Relaxed structures from a DFT study of an O vacancy holding one H in amorphous In-Zn oxide (In:Zn = 2:1)

They can include metastable forms and reference structures, such as a clean host or a free molecule. Learned potentials proposed many of the starting structures, and made any amorphous part.

A periodic cell (HIn48O95Zn24, charge +1), relaxed in HSE06:
168
Lattice="13.0532 0 0 0 13.0532 0 0 0 13.0532" pbc="T T T"
O 9.903 8.896 0.2
O 0.211 7.802 0.278
Zn 4.4 4.613 0.368
Zn 10.245 10.835 0.441
In 0.951 12.194 0.361
O 5.23 6.327 0.543
O 6.987 3.548 0.597
O 4.735 11.441 0.651
O 9.226 12.702 0.735
In 11.027 0.749 0.798
O 5.215 0.985 0.75
Zn 6.552 10.552 0.772
O 11.985 11.85 0.855
O 12.566 4.952 0.989
In 7.368 5.53 1.02
Zn 3.433 7.221 0.974
O 2.442 0.558 1.119
O 2.614 5.462 1.055
O 12.893 1.586 1.2
O 9.462 4.737 1.203
O 3.358 9.012 1.599
O 7.966 7.451 1.652
Zn 5.88 2.513 1.835
O 3.997 3.216 1.765
In 0.03 6.94 2.113
In 4.161 12.896 2.143
Zn 7.988 13.044 2.131
Zn 8.76 3.077 2.248
In 12.316 3.308 2.259
Zn 9.739 8.405 2.269
O 10.478 2.063 2.352
O 7.096 11.201 2.433
O 1.194 11.56 2.408
O 10.272 10.362 2.523
O 11.109 7.14 2.746
In 0.965 0.781 2.781
O 7.371 1.724 2.84
Zn 10.196 5.486 2.884
In 12.255 10.863 2.863
In 2.647 4.356 2.954
O 6.452 5.481 3.048
O 0.431 8.943 3.013
In 2.431 9.946 3.14
In 6.725 7.538 3.337
O 1.058 2.96 3.413
O 1.25 5.9 3.458
O 3.936 11.475 3.64
O 11.601 4.402 3.816
Zn 5.68 10.584 3.829
O 12.262 13.008 3.772
O 8.952 4.266 3.863
O 8.438 8.734 3.915
O 8.983 12.881 3.923
In 8.756 10.814 3.955
Zn 10.57 0.967 4.078
O 2.432 0.835 4.155
O 5.297 8.717 4.293
O 5.207 0.846 4.449
In 7.228 0.601 4.856
In 7.277 4.827 4.885
O 3.505 3.99 4.956
In 13.048 5.272 5.026
O 12.117 10.385 5.004
O 6.913 11.422 5.028
In 0.318 8.697 5.09
O 2.223 9.565 5.177
Zn 10.203 3.703 5.295
Zn 4.809 2.543 5.393
O 7.027 6.844 5.435
In 3.551 12.751 5.415
In 1.779 2.342 5.467
Zn 12.744 12.278 5.49
O 10.096 1.819 5.759
In 8.615 8.204 5.903
O 6.563 3.188 6.001
O 0.42 6.976 6.063
O 9.208 10.384 6.123
In 5.356 7.983 6.271
O 1.189 4.14 6.371
O 11.564 4.65 6.405
O 1.466 12.195 6.386
O 3.48 1.56 6.608
O 0.129 1.688 6.64
O 8.785 4.844 6.608
O 10.422 7.816 6.652
O 7.786 0.15 6.917
In 3.028 4.988 6.859
In 11.145 10.056 6.876
O 4.824 11.848 6.87
In 7.384 11.049 6.981
In 2.068 10.29 7.139
O 11.506 12.319 7.108
O 7.055 8.893 7.245
H 5.118 12.69 7.251
In 9.88 0.584 7.435
O 4.675 6.294 7.354
O 0.197 9.384 7.417
In 10.377 5.894 7.596
O 3.97 9.113 7.57
In 12.578 3.37 7.695
In 7.756 3.525 7.752
In 0.379 0.161 8.025
Zn 0.559 7.345 7.998
O 2.118 6.149 8.372
O 3.646 3.757 8.591
In 3.866 1.622 8.723
O 8.836 2.032 8.673
In 4.62 10.717 8.82
O 2.739 11.417 8.778
O 10.929 4.166 8.933
O 11.952 6.75 8.861
O 10.892 9.82 8.892
O 6.622 11.314 8.945
In 7.077 0.546 8.998
Zn 5.195 5.003 8.953
In 3.556 7.588 9.025
Zn 7.513 7.973 8.975
O 9 6.7 9.131
O 1.834 1.117 9.31
O 11.912 1.357 9.389
O 0.624 3.833 9.413
O 6.735 4.09 9.437
Zn 12.978 9.813 9.435
O 9.04 12.621 9.409
O 1.756 8.59 9.579
O 0.131 11.745 9.564
O 5.725 8.276 9.85
Zn 9.519 10.796 9.802
In 10.558 8.014 9.913
In 2.445 4.718 10.12
In 10.258 2.678 10.282
In 12.246 5.266 10.324
O 4.193 6.009 10.324
O 8.532 9.163 10.272
In 2.098 12.354 10.523
In 11.722 12.7 10.729
In 0.442 2.257 10.83
Zn 8.79 5.63 10.794
In 6.693 10.032 10.831
O 12.31 8.736 10.955
O 4.707 10.869 10.95
O 6.995 1.068 11.132
O 1.045 5.889 11.249
O 3.666 0.57 11.294
O 8.817 3.779 11.289
In 6.804 3.198 11.525
O 10.714 6.349 11.53
In 1.235 7.99 11.517
O 10.316 11.412 11.52
O 11.838 3.576 11.576
O 0.441 0.334 11.719
In 5.432 7.166 11.699
In 8.734 12.933 11.715
O 10.451 1.122 11.79
O 1.946 3.301 11.908
O 4.749 3.443 11.89
O 7.478 6.44 11.984
O 3.343 8.038 12.084
O 1.898 10.925 12.105
In 5.393 12.768 12.051
O 7.177 11.601 12.152
Zn 11.485 8.017 12.641
O 6.374 8.996 12.656
In 3.656 9.984 12.727
Zn 8.19 8.118 12.819
In 3.421 2.034 12.855
Zn 10.814 4.741 12.895
Zn 1.126 4.853 12.954

A periodic cell (HIn48O95Zn24, charge +1), relaxed in r2SCAN:
168
Lattice="13.0532 0 0 0 13.0532 0 0 0 13.0532" pbc="T T T"
O 9.881 8.885 0.196
O 0.194 7.805 0.286
Zn 4.396 4.598 0.419
In 0.98 12.183 0.397
Zn 10.241 10.817 0.458
O 5.24 6.302 0.55
O 5.261 1.014 0.734
O 4.745 11.438 0.68
In 11.038 0.729 0.84
O 7.107 3.5 0.8
Zn 6.562 10.504 0.759
O 9.24 12.674 0.755
O 11.992 11.823 0.854
O 12.619 4.954 1.002
In 7.385 5.568 1.033
Zn 3.43 7.198 0.962
O 9.496 4.804 1.133
O 2.631 5.438 1.061
O 2.487 0.547 1.173
O 12.928 1.551 1.215
O 7.94 7.512 1.637
O 3.351 8.974 1.578
O 4.026 3.2 1.816
Zn 5.862 2.482 1.964
In 0.048 6.94 2.131
Zn 7.992 13.001 2.143
Zn 8.757 3.088 2.162
In 4.245 12.95 2.235
In 12.355 3.285 2.261
Zn 9.704 8.412 2.279
O 10.484 2.101 2.362
O 7.143 11.168 2.386
O 1.189 11.545 2.448
O 10.265 10.351 2.511
O 11.107 7.166 2.736
In 0.999 0.745 2.836
O 7.411 1.692 2.826
Zn 10.201 5.519 2.84
In 12.255 10.827 2.858
In 2.657 4.345 2.991
O 6.398 5.521 3.011
O 0.444 8.918 3.026
In 2.468 9.924 3.162
In 6.684 7.597 3.324
O 1.079 2.923 3.455
O 1.27 5.888 3.482
O 3.948 11.431 3.632
O 8.945 4.295 3.764
O 11.61 4.426 3.789
Zn 5.715 10.622 3.787
O 12.234 13.05 3.801
O 8.421 8.761 3.923
O 9.045 12.919 3.92
In 8.794 10.849 3.989
Zn 10.564 1.029 4.126
O 5.175 0.839 4.246
O 2.442 0.729 4.256
O 5.251 8.779 4.269
In 7.267 0.753 4.824
In 7.264 4.862 4.809
O 6.938 11.573 4.9
O 3.535 3.986 4.965
In 0.012 5.242 5.049
O 12.072 10.363 4.989
In 0.297 8.669 5.118
Zn 10.234 3.751 5.179
O 2.23 9.491 5.188
Zn 4.788 2.507 5.271
O 6.959 6.868 5.414
In 1.783 2.251 5.525
Zn 12.742 12.247 5.473
In 3.72 12.679 5.486
O 6.701 2.941 5.677
O 9.876 1.907 5.823
In 8.542 8.241 5.927
O 0.468 6.935 6.103
O 9.111 10.425 6.165
In 5.265 8.049 6.257
O 1.182 4.074 6.394
O 11.546 4.621 6.399
O 1.409 12.162 6.402
O 8.763 4.872 6.491
O 3.563 1.536 6.602
O 0.065 1.639 6.635
O 10.382 7.818 6.632
O 4.909 11.59 6.775
O 7.74 0.215 6.932
In 2.988 5 6.852
In 11.08 10.033 6.863
In 7.124 11.122 6.885
In 2.068 10.27 7.13
O 11.49 12.274 7.097
In 8.053 3.168 7.319
O 4.652 6.294 7.284
O 6.972 8.922 7.254
O 0.162 9.367 7.398
In 9.862 0.459 7.466
In 10.347 5.889 7.581
O 3.904 9.085 7.633
In 12.533 3.317 7.716
In 0.378 0.108 8.035
Zn 0.567 7.36 8.032
O 2.124 6.154 8.417
O 3.664 3.74 8.573
In 3.851 1.575 8.728
O 8.898 1.957 8.706
In 4.595 10.857 8.722
O 6.642 3.834 8.849
Zn 5.209 5.085 8.77
O 11.934 6.753 8.844
O 2.682 11.491 8.75
O 10.891 4.163 8.935
Zn 7.498 7.959 8.942
O 10.869 9.805 8.894
In 7.057 0.481 9.025
H 6.111 3.026 8.979
O 6.642 11.332 8.988
O 8.961 6.664 9.119
In 3.549 7.621 9.11
O 1.816 1.12 9.317
O 11.922 1.355 9.408
O 0.618 3.829 9.412
Zn 12.938 9.796 9.421
O 9.058 12.583 9.438
O 1.699 8.606 9.577
O 0.107 11.716 9.594
O 5.728 8.216 9.841
Zn 9.48 10.754 9.809
In 10.528 8.001 9.927
In 2.471 4.701 10.107
In 10.246 2.664 10.301
In 12.261 5.269 10.306
O 4.28 5.936 10.28
O 8.514 9.11 10.299
In 2.087 12.323 10.553
In 0.458 2.24 10.829
Zn 8.831 5.632 10.829
In 6.636 10.007 10.782
In 11.712 12.678 10.762
O 4.653 10.872 10.914
O 12.281 8.733 10.968
O 7 1.017 11.181
O 8.665 3.753 11.162
O 3.66 0.569 11.298
O 1.066 5.891 11.253
O 10.703 6.332 11.517
In 1.217 8.018 11.531
O 10.314 11.355 11.537
O 11.825 3.583 11.586
O 0.457 0.319 11.744
In 5.445 7.114 11.69
In 8.741 12.869 11.735
O 10.439 1.115 11.816
In 6.853 3.038 11.823
O 1.984 3.297 11.91
O 4.827 3.432 11.957
O 7.498 6.42 11.999
O 3.352 7.998 12.035
O 1.884 10.871 12.128
O 7.173 11.538 12.145
In 5.379 12.722 12.075
O 6.315 8.97 12.632
Zn 11.473 8.045 12.662
In 3.684 9.957 12.726
Zn 8.172 8.15 12.779
In 3.43 2.006 12.887
Zn 1.156 4.849 12.942
Zn 10.91 4.787 12.919

A periodic cell (HIn48O95Zn24, charge +1), relaxed in HSE06:
168
Lattice="13.0532 0 0 0 13.0532 0 0 0 13.0532" pbc="T T T"
O 9.894 8.89 0.203
O 0.194 7.768 0.282
Zn 4.403 4.602 0.428
In 0.967 12.226 0.4
O 5.246 6.308 0.538
Zn 10.248 10.822 0.453
O 4.748 11.421 0.637
O 5.267 0.991 0.727
Zn 6.565 10.512 0.732
O 9.238 12.675 0.737
In 11.033 0.727 0.832
O 7.111 3.506 0.801
O 11.991 11.833 0.855
O 12.63 4.909 1.01
In 7.395 5.567 1.038
Zn 3.448 7.211 0.965
O 9.499 4.791 1.131
O 2.64 5.442 1.078
O 2.494 0.556 1.188
O 12.928 1.507 1.254
O 3.328 8.998 1.578
O 7.955 7.499 1.653
O 4.024 3.197 1.809
Zn 5.867 2.467 1.949
In 0.055 6.949 2.138
Zn 7.998 12.983 2.139
Zn 8.765 3.084 2.179
In 4.249 12.897 2.159
O 10.497 2.089 2.348
In 12.382 3.257 2.274
Zn 9.729 8.411 2.284
O 7.135 11.152 2.378
O 1.177 11.551 2.435
O 10.273 10.356 2.529
O 11.121 7.144 2.724
O 7.416 1.679 2.825
Zn 10.234 5.484 2.83
In 1.014 0.723 2.863
In 12.249 10.849 2.873
In 2.657 4.333 2.992
O 6.434 5.525 3.02
O 0.435 8.934 3.032
In 2.45 9.95 3.149
In 6.715 7.582 3.34
O 1.107 2.893 3.457
O 1.255 5.868 3.464
O 3.963 11.45 3.6
O 8.964 4.291 3.78
O 11.632 4.385 3.799
Zn 5.714 10.599 3.779
O 12.239 13.022 3.812
O 8.432 8.76 3.931
O 9.029 12.899 3.919
In 8.78 10.841 3.988
Zn 10.56 1.003 4.104
O 2.384 0.679 4.338
O 5.19 0.874 4.259
O 5.283 8.754 4.28
In 7.27 0.752 4.815
In 7.296 4.867 4.814
O 6.925 11.569 4.898
O 3.552 4.028 4.951
In 0.009 5.249 5.037
O 12.054 10.352 5.008
In 0.308 8.701 5.119
Zn 10.241 3.733 5.2
O 2.214 9.555 5.174
Zn 4.797 2.55 5.278
O 6.986 6.86 5.424
Zn 12.705 12.242 5.508
In 3.805 12.723 5.452
In 1.763 2.229 5.557
O 6.71 2.975 5.688
O 9.894 1.879 5.791
In 8.54 8.254 5.929
O 0.436 6.954 6.062
O 9.099 10.426 6.164
In 5.278 8.036 6.261
O 1.191 4.082 6.364
O 11.551 4.648 6.399
O 8.774 4.858 6.513
O 1.323 12.17 6.481
O 3.569 1.565 6.595
O 0.055 1.669 6.682
O 10.353 7.826 6.666
In 2.993 4.999 6.834
O 4.881 11.59 6.767
O 7.714 0.215 6.921
In 11.066 10.035 6.87
In 7.109 11.123 6.875
In 2.063 10.311 7.122
O 11.436 12.285 7.12
O 6.969 8.922 7.242
O 4.648 6.29 7.262
In 9.818 0.469 7.434
In 8.011 3.198 7.352
O 0.186 9.36 7.409
In 10.341 5.89 7.584
O 3.903 9.08 7.624
In 12.542 3.361 7.709
Zn 0.553 7.356 8
In 0.331 0.128 8.071
O 2.125 6.163 8.382
O 3.644 3.752 8.567
In 3.849 1.589 8.707
O 8.9 1.964 8.678
In 4.587 10.845 8.716
Zn 5.179 5.101 8.772
O 11.934 6.734 8.841
O 2.682 11.453 8.781
O 6.609 3.845 8.854
O 10.901 4.154 8.93
Zn 7.51 7.973 8.943
O 10.882 9.804 8.891
In 7.037 0.469 9.021
H 6.09 3.038 8.996
O 6.617 11.325 8.963
O 8.976 6.67 9.13
In 3.533 7.628 9.096
O 1.829 1.118 9.316
O 0.617 3.837 9.405
Zn 12.958 9.802 9.431
O 9.009 12.591 9.441
O 11.934 1.349 9.451
O 1.71 8.587 9.615
O 0.102 11.727 9.622
O 5.733 8.204 9.845
Zn 9.499 10.769 9.801
In 10.54 7.999 9.901
In 2.453 4.719 10.082
In 10.248 2.66 10.291
In 12.248 5.261 10.306
O 4.25 5.961 10.278
O 8.515 9.133 10.274
In 2.086 12.341 10.549
In 0.468 2.253 10.82
Zn 8.834 5.63 10.842
In 6.638 10.002 10.773
In 11.728 12.697 10.794
O 4.666 10.855 10.906
O 12.281 8.707 10.957
O 8.652 3.739 11.129
O 6.999 1.018 11.177
O 1.055 5.868 11.248
O 3.655 0.555 11.327
O 10.709 6.323 11.515
In 1.21 7.975 11.533
O 10.323 11.381 11.524
O 11.824 3.577 11.569
In 5.449 7.125 11.69
In 8.74 12.873 11.72
O 0.46 0.349 11.751
O 10.425 1.124 11.822
In 6.865 3.025 11.838
O 1.997 3.292 11.899
O 4.85 3.42 11.979
O 7.498 6.411 12.011
In 5.38 12.715 12.045
O 3.345 8.007 12.056
O 1.891 10.933 12.145
O 7.171 11.546 12.117
Zn 11.472 8.027 12.648
O 6.348 8.964 12.615
In 3.651 9.966 12.71
Zn 8.181 8.138 12.798
In 3.443 2.007 12.882
Zn 1.175 4.841 12.95
Zn 10.93 4.776 12.927

A periodic cell (HIn48O95Zn24, charge +1), relaxed in r2SCAN:
168
Lattice="13.0532 0 0 0 13.0532 0 0 0 13.0532" pbc="T T T"
In 3.333 2.109 0.025
O 9.884 8.895 0.192
Zn 4.557 4.573 0.3
O 0.195 7.801 0.273
O 6.649 3.725 0.403
Zn 10.235 10.83 0.445
In 0.966 12.182 0.384
O 5.218 6.353 0.535
O 4.758 11.452 0.712
O 9.248 12.725 0.747
In 11.072 0.731 0.799
O 5.238 1.03 0.768
Zn 6.579 10.501 0.789
Zn 3.42 7.191 0.935
O 11.99 11.814 0.856
O 12.56 4.957 0.991
O 2.639 5.43 1.02
In 7.402 5.551 0.982
O 2.49 0.519 1.193
O 12.968 1.532 1.187
O 9.433 4.67 1.194
O 7.948 7.487 1.614
O 3.349 8.97 1.568
Zn 5.951 2.556 1.813
O 4.044 3.23 1.794
Zn 7.998 -0.001 2.135
In 0.032 6.938 2.113
In 12.4 3.28 2.25
Zn 8.901 3.063 2.325
Zn 9.693 8.417 2.267
In 4.257 12.975 2.293
O 10.58 2.054 2.382
O 7.146 11.219 2.391
O 1.2 11.516 2.422
O 10.255 10.363 2.505
O 7.459 1.81 2.749
O 11.081 7.147 2.697
In 1.009 0.713 2.829
In 12.259 10.809 2.847
In 2.686 4.402 2.945
Zn 10.221 5.49 2.877
O 6.479 5.454 3.012
O 0.426 8.907 3.018
In 2.47 9.912 3.151
In 6.703 7.541 3.314
O 1.132 2.92 3.403
O 1.262 5.901 3.459
O 3.963 11.416 3.653
O 11.635 4.391 3.794
Zn 5.725 10.595 3.798
O 12.285 12.987 3.792
O 9.011 4.294 3.877
O 8.409 8.764 3.901
O 9.018 12.956 3.901
In 8.781 10.864 3.971
Zn 10.638 0.96 4.115
O 2.512 0.736 4.188
O 5.242 0.853 4.227
O 5.281 8.744 4.264
In 7.292 0.772 4.862
O 3.549 4.022 4.917
In 7.294 4.829 4.863
O 6.937 11.569 4.906
In 0.01 5.252 5.034
O 12.076 10.354 4.981
In 0.288 8.656 5.111
Zn 4.814 2.549 5.176
O 2.227 9.47 5.169
Zn 10.241 3.695 5.292
In 1.813 2.292 5.443
O 6.99 6.845 5.415
Zn 12.778 12.21 5.484
In 3.716 12.666 5.483
O 10.061 1.824 5.767
O 6.678 2.969 5.807
In 8.565 8.241 5.907
O 0.486 6.93 6.101
O 9.124 10.42 6.137
In 5.296 8.019 6.261
O 1.202 4.093 6.358
O 11.565 4.635 6.412
O 1.473 12.155 6.385
O 3.579 1.571 6.486
O 0.151 1.66 6.624
O 8.749 4.829 6.592
O 10.401 7.807 6.611
In 2.996 5.029 6.84
O 4.924 11.638 6.803
O 7.774 0.186 6.935
In 11.085 10.052 6.86
In 7.147 11.111 6.883
In 2.082 10.231 7.114
O 11.516 12.289 7.085
O 6.996 8.917 7.247
O 4.682 6.276 7.309
In 9.897 0.538 7.442
O 0.158 9.366 7.376
In 10.359 5.893 7.594
O 3.931 9.077 7.616
In 12.586 3.333 7.712
In 7.768 3.415 7.666
In 0.424 0.13 8.009
Zn 0.569 7.338 8.034
O 2.122 6.142 8.42
In 3.97 1.644 8.522
O 3.647 3.764 8.513
O 8.853 2.004 8.69
In 4.619 10.856 8.727
Zn 5.209 5.042 8.831
O 2.677 11.386 8.766
O 10.932 4.167 8.937
O 11.938 6.754 8.864
O 10.852 9.799 8.887
In 7.114 0.483 9
Zn 7.491 7.974 8.959
O 6.675 11.348 8.987
O 8.968 6.685 9.122
In 3.538 7.611 9.094
O 1.924 1.062 9.338
O 6.654 3.974 9.307
O 11.939 1.359 9.359
O 0.656 3.801 9.434
Zn 12.925 9.765 9.392
O 9.128 12.621 9.435
O 0.073 11.7 9.531
O 1.678 8.597 9.556
O 5.715 8.283 9.843
Zn 9.474 10.765 9.807
In 10.524 8 9.943
In 2.518 4.646 10.16
In 10.239 2.687 10.29
In 12.28 5.262 10.325
O 4.251 5.97 10.301
O 8.508 9.13 10.309
In 1.99 12.229 10.505
In 11.662 12.67 10.679
H 3.728 1.117 10.789
In 0.428 2.216 10.845
Zn 8.801 5.613 10.795
In 6.647 10.053 10.8
O 4.686 10.987 10.935
O 12.276 8.742 10.969
O 6.94 1.032 11.115
O 8.726 3.757 11.254
O 1.087 5.882 11.25
In 6.679 3.195 11.379
O 3.539 0.515 11.526
O 10.703 6.318 11.545
In 1.22 8.013 11.519
O 10.291 11.372 11.538
O 11.818 3.572 11.588
O 0.415 0.268 11.703
O 4.564 3.362 11.744
In 5.438 7.162 11.681
In 8.74 12.928 11.734
O 10.463 1.121 11.782
O 1.869 3.253 11.993
O 7.499 6.471 11.957
O 3.349 8.051 12.01
O 1.893 10.871 12.129
O 7.218 11.563 12.179
In 5.444 12.752 12.165
O 6.312 9.01 12.64
Zn 11.467 8.023 12.66
In 3.705 9.982 12.739
Zn 8.179 8.163 12.759
Zn 10.827 4.733 12.91
Zn 1.123 4.869 12.957

A periodic cell (HIn48O95Zn24, charge +1), relaxed in HSE06:
168
Lattice="13.0532 0 0 0 13.0532 0 0 0 13.0532" pbc="T T T"
In 3.347 2.109 0.024
O 9.894 8.9 0.2
Zn 4.566 4.575 0.306
O 0.195 7.766 0.268
O 6.678 3.731 0.402
Zn 10.244 10.834 0.441
In 0.959 12.224 0.392
O 5.221 6.358 0.515
O 4.764 11.443 0.671
O 9.247 12.723 0.731
In 11.065 0.728 0.799
O 5.252 1.006 0.753
Zn 6.582 10.516 0.761
Zn 3.437 7.204 0.937
O 11.99 11.824 0.858
O 12.575 4.914 1
O 2.645 5.437 1.042
In 7.411 5.553 0.986
O 2.505 0.531 1.216
O 12.967 1.493 1.225
O 9.437 4.664 1.193
O 7.956 7.477 1.627
O 3.331 8.995 1.569
Zn 5.963 2.544 1.782
O 4.044 3.228 1.782
In 0.039 6.948 2.119
Zn 8.006 13.037 2.129
In 4.279 12.927 2.225
Zn 8.906 3.059 2.34
In 12.423 3.256 2.265
Zn 9.714 8.417 2.27
O 10.587 2.046 2.373
O 7.136 11.205 2.387
O 1.187 11.528 2.413
O 10.26 10.37 2.525
O 7.459 1.796 2.75
O 11.095 7.129 2.684
In 1.02 0.696 2.855
In 2.683 4.391 2.945
Zn 10.25 5.462 2.867
In 12.251 10.832 2.861
O 6.514 5.458 3.023
O 0.416 8.927 3.021
In 2.45 9.939 3.137
In 6.733 7.526 3.332
O 1.153 2.899 3.409
O 1.249 5.888 3.444
O 3.971 11.433 3.623
O 11.656 4.361 3.801
Zn 5.717 10.57 3.794
O 12.284 12.97 3.807
O 9.028 4.291 3.891
O 8.419 8.761 3.909
O 8.998 12.938 3.906
In 8.767 10.855 3.97
Zn 10.626 0.943 4.102
O 5.238 0.869 4.231
O 2.439 0.697 4.279
O 5.309 8.716 4.276
In 7.279 0.755 4.847
O 3.562 4.059 4.902
In 7.324 4.832 4.872
O 6.921 11.558 4.905
In 0.01 5.26 5.024
O 12.06 10.349 5
In 0.297 8.689 5.109
Zn 4.822 2.583 5.187
O 2.211 9.531 5.155
Zn 10.252 3.684 5.306
O 7.016 6.838 5.426
In 1.79 2.277 5.476
Zn 12.748 12.209 5.516
In 3.788 12.711 5.451
O 10.064 1.809 5.756
O 6.681 3 5.813
In 8.562 8.254 5.909
O 0.441 6.953 6.062
O 9.113 10.422 6.135
O 1.211 4.106 6.333
In 5.31 8.004 6.267
O 11.568 4.659 6.41
O 3.589 1.602 6.486
O 1.399 12.167 6.461
O 8.754 4.813 6.616
O 10.37 7.814 6.646
O 0.139 1.691 6.673
In 3.012 5.021 6.821
O 4.892 11.636 6.793
O 7.747 0.186 6.921
In 11.072 10.053 6.865
In 7.133 11.11 6.875
In 2.078 10.271 7.104
O 11.467 12.299 7.11
O 6.994 8.917 7.236
O 4.683 6.272 7.294
In 9.853 0.537 7.419
O 0.179 9.364 7.385
In 10.349 5.89 7.596
O 3.93 9.072 7.604
In 7.755 3.413 7.676
In 12.595 3.378 7.705
In 0.381 0.15 8.043
Zn 0.555 7.339 8.003
O 2.123 6.149 8.374
In 3.973 1.653 8.517
O 3.627 3.77 8.51
O 8.854 1.998 8.669
In 4.61 10.847 8.719
Zn 5.187 5.04 8.846
O 2.674 11.332 8.805
O 10.941 4.153 8.93
O 11.937 6.733 8.86
O 10.865 9.799 8.882
In 7.096 0.471 8.997
Zn 7.502 7.988 8.961
O 6.647 11.339 8.96
O 8.983 6.692 9.133
In 3.525 7.613 9.069
O 1.935 1.057 9.337
O 6.627 3.953 9.298
O 11.954 1.35 9.411
O 0.65 3.808 9.428
Zn 12.944 9.772 9.399
O 9.071 12.621 9.443
O 1.684 8.565 9.583
O 0.071 11.711 9.561
O 5.719 8.274 9.847
Zn 9.495 10.776 9.806
In 10.538 7.999 9.913
In 2.486 4.68 10.115
In 10.244 2.679 10.28
In 12.261 5.254 10.325
O 4.22 5.991 10.295
O 8.508 9.151 10.29
In 1.989 12.248 10.5
In 11.688 12.689 10.723
H 3.721 1.131 10.8
In 0.438 2.232 10.842
Zn 8.812 5.619 10.815
In 6.648 10.05 10.79
O 4.7 10.978 10.929
O 12.275 8.716 10.957
O 6.939 1.029 11.105
O 8.719 3.745 11.21
O 1.071 5.861 11.243
In 6.687 3.185 11.38
O 3.549 0.519 11.525
O 10.709 6.308 11.544
In 1.214 7.972 11.519
O 10.307 11.395 11.527
O 11.818 3.565 11.572
O 0.428 0.297 11.716
In 5.439 7.173 11.676
In 8.743 12.929 11.717
O 10.451 1.128 11.793
O 4.596 3.342 11.77
O 1.886 3.245 11.984
O 7.498 6.467 11.967
O 3.339 8.061 12.03
O 1.906 10.937 12.146
In 5.449 12.747 12.13
O 7.219 11.57 12.152
Zn 11.465 8.008 12.646
O 6.339 9.008 12.623
In 3.677 9.991 12.727
Zn 8.182 8.157 12.776
Zn 10.853 4.725 12.922
Zn 1.144 4.858 12.961
